Relaxed structures: K5CoSeO2

In K5CoSeO2, every K atom was replaced by Li, Na or Cs. Each began in the structure of K5CoSeO2, and the atoms and the lattice relaxed within its symmetry.

K5CoSeO2 (P4/mmm), spin-polarized, relaxed in MS-PBEl (VASP):
{"group": "P4/mmm", "cell": {"a": 5.428, "c": 8.868}, "sites": [["Co", "1b", 0, 0, 0.5], ["K", "1a", 0, 0, 0], ["K", "4i", 0, 0.5, 0.2653], ["O", "2g", 0, 0, 0.3025], ["Se", "1c", 0.5, 0.5, 0]]}

K5CoSeO2 (P4/mmm), spin-polarized, relaxed in LDA+U (SIESTA):
{"group": "P4/mmm", "cell": {"a": 5.148, "c": 8.565}, "sites": [["Co", "1b", 0, 0, 0.5], ["K", "1a", 0, 0, 0], ["K", "4i", 0, 0.5, 0.2602], ["O", "2g", 0, 0, 0.2972], ["Se", "1c", 0.5, 0.5, 0]]}

Li5CoSeO2 (P4/mmm), spin-polarized, relaxed in r2SCAN (VASP):
{"group": "P4/mmm", "cell": {"a": 3.955, "c": 7.539}, "sites": [["Co", "1b", 0, 0, 0.5], ["Li", "1a", 0, 0, 0], ["Li", "4i", 0, 0.5, 0.2355], ["O", "2g", 0, 0, 0.2666], ["Se", "1c", 0.5, 0.5, 0]]}

Li5CoSeO2 (P4/mmm), spin-polarized, relaxed in MS-PBEl (VASP):
{"group": "P4/mmm", "cell": {"a": 3.982, "c": 7.591}, "sites": [["Co", "1b", 0, 0, 0.5], ["Li", "1a", 0, 0, 0], ["Li", "4i", 0, 0.5, 0.2374], ["O", "2g", 0, 0, 0.2669], ["Se", "1c", 0.5, 0.5, 0]]}

Na5CoSeO2 (P4/mmm), spin-polarized, relaxed in PBEsol (VASP):
{"group": "P4/mmm", "cell": {"a": 4.64, "c": 7.997}, "sites": [["Co", "1b", 0, 0, 0.5], ["Na", "1a", 0, 0, 0], ["Na", "4i", 0, 0.5, 0.258], ["O", "2g", 0, 0, 0.284], ["Se", "1c", 0.5, 0.5, 0]]}

Na5CoSeO2 (P4/mmm), spin-polarized, relaxed in r2SCAN (VASP):
{"group": "P4/mmm", "cell": {"a": 4.614, "c": 8.032}, "sites": [["Co", "1b", 0, 0, 0.5], ["Na", "1a", 0, 0, 0], ["Na", "4i", 0, 0.5, 0.2551], ["O", "2g", 0, 0, 0.2832], ["Se", "1c", 0.5, 0.5, 0]]}

Na5CoSeO2 (P4/mmm), spin-polarized, relaxed in MS-PBEl (VASP):
{"group": "P4/mmm", "cell": {"a": 4.688, "c": 8.098}, "sites": [["Co", "1b", 0, 0, 0.5], ["Na", "1a", 0, 0, 0], ["Na", "4i", 0, 0.5, 0.2544], ["O", "2g", 0, 0, 0.2836], ["Se", "1c", 0.5, 0.5, 0]]}

Cs5CoSeO2 (P4/mmm), spin-polarized, relaxed in r2SCAN (VASP):
{"group": "P4/mmm", "cell": {"a": 5.9, "c": 9.444}, "sites": [["Co", "1b", 0, 0, 0.5], ["Cs", "1a", 0, 0, 0], ["Cs", "4i", 0, 0.5, 0.2684], ["O", "2g", 0, 0, 0.3159], ["Se", "1c", 0.5, 0.5, 0]]}

Cs5CoSeO2 (P4/mmm), spin-polarized, relaxed in MS-PBEl (VASP):
{"group": "P4/mmm", "cell": {"a": 6.034, "c": 9.566}, "sites": [["Co", "1b", 0, 0, 0.5], ["Cs", "1a", 0, 0, 0], ["Cs", "4i", 0, 0.5, 0.2714], ["O", "2g", 0, 0, 0.3169], ["Se", "1c", 0.5, 0.5, 0]]}

Cs5CoSeO2 (P4/mmm), spin-polarized, relaxed in LDA+U (SIESTA):
{"group": "P4/mmm", "cell": {"a": 5.668, "c": 9.202}, "sites": [["Co", "1b", 0, 0, 0.5], ["Cs", "1a", 0, 0, 0], ["Cs", "4i", 0, 0.5, 0.2646], ["O", "2g", 0, 0, 0.3113], ["Se", "1c", 0.5, 0.5, 0]]}
